Relaxed point defects in CdInAsTe (R3m)

Each is one defect in a periodic cell, named by the atoms that it adds and removes. Nearby atoms may have rearranged, and its site needn't be the most stable one. Unless it was free, the lattice is the bulk crystal's, which may come from another functional.

One Te vacancy (As12Cd12In12Te11), relaxed in r2SCAN+rVV10:
47
Lattice="-11.0344 1.2741 7.386 2.2069 1.2741 -14.772 -4.4138 -10.1931 7.386" pbc="T T T"
In 0.059 0.034 -11.481
Te 0.044 0.025 -8.607
Te -2.045 -3.946 -8.499
Te -4.44 0.202 -8.499
Cd -2.202 -1.271 -7.479
As -4.412 -5.115 -4.794
As -6.636 -1.263 -4.794
As -2.225 -1.284 -4.846
In -6.606 -6.386 -3.974
In -2.185 -6.387 -4.006
In -4.432 -2.559 -4.041
In -8.834 -2.528 -3.974
In -6.624 1.301 -4.006
Te -2.263 -6.306 -1.151
Te -4.407 -2.545 -1.18
Te -6.593 1.193 -1.151
Te -6.891 -6.406 -1.125
Te -8.994 -2.765 -1.125
Cd -12.542 -7.241 -0.166
Cd -4.554 -7.595 -0.072
Cd -9.513 -7.27 -0.115
Cd -11.052 -4.604 -0.115
Cd -8.854 -0.147 -0.072
Cd -6.616 -3.82 -0.007
Cd -2.093 -3.695 -0.045
Cd -4.246 0.034 -0.045
As -13.187 -7.613 2.461
As -8.862 -7.626 2.507
As -11.035 -3.862 2.507
As -4.464 -7.609 2.57
As -6.628 -3.826 2.633
As -2.192 -3.807 2.577
As -8.821 -0.061 2.57
As -4.392 0.005 2.577
In -6.669 -8.929 3.337
In -11.067 -1.311 3.337
In -8.858 -5.114 3.396
In -4.399 -5.06 3.425
In -6.582 -1.279 3.425
Te -6.361 -8.957 6.199
Te -8.848 -5.109 6.248
Te -10.938 -1.03 6.199
Cd -11.104 -6.411 7.336
Cd -6.595 -6.387 7.339
Cd -8.828 -2.518 7.339
As -11.017 -6.36 9.98
In -13.265 -7.659 10.348
